Relaxed surfaces of Zr6Br12Si (R-3)

Miller indices refer to the conventional cell with roughly a = 13.7 Å, c = 9.4 Å. A slab's termination, or an adsorbate's site, needn't be the most stable one. Unless it was free, the lattice is the bulk crystal's, which may come from another functional.

A (10-11) slab (12 Br, 1 Si and 6 Zr atoms), relaxed in RPBE:
19
Lattice="8.9574 0 0 -2.5235 8.5945 0 0 0 21.9026" pbc="T T F"
Br 2.861 6.511 7.45
Br 5.421 3.626 8.02
Br 8.019 0.377 8.728
Zr 5.285 6.261 8.67
Br -0.902 6.16 9.319
Br 1.878 3.399 9.612
Zr 2.16 6.066 10.067
Br 4.498 0.344 10.364
Zr 4.401 3.532 10.608
Si 4.479 5.983 10.951
Zr 4.557 8.434 11.295
Br 6.983 3.027 11.538
Zr 6.798 5.9 11.835
Br -1.878 8.566 12.291
Br 0.902 5.805 12.583
Br 3.462 2.994 13.174
Zr 3.672 5.704 13.232
Br 3.536 8.34 13.882
Br 6.096 5.455 14.453

A (10-11) slab with H added as an adsorbate (12 Br, 1 H, 1 Si and 6 Zr atoms), relaxed in RPBE with the first 10 atoms held:
20
Lattice="8.9574 0 0 -2.5235 8.5945 0 0 0 21.9026" pbc="T T F"
Br 2.861 6.511 6.2
Br 5.421 3.626 6.77
Zr 5.285 6.261 7.42
Br 8.019 0.377 7.478
Br -0.902 6.16 8.069
Br 1.878 3.399 8.362
Zr 2.16 6.066 8.817
Br 4.498 0.344 9.114
Zr 4.401 3.532 9.358
Si 4.479 5.983 9.701
Zr 4.544 8.431 10.032
Br 6.99 3.031 10.251
Zr 6.805 5.865 10.559
Br -1.877 8.54 10.993
Br 0.886 5.808 11.273
Br 3.475 2.968 11.868
Zr 3.651 5.689 12.071
Br 3.581 8.378 12.585
Br 6.145 5.474 13.152
H 3.016 5.478 13.82
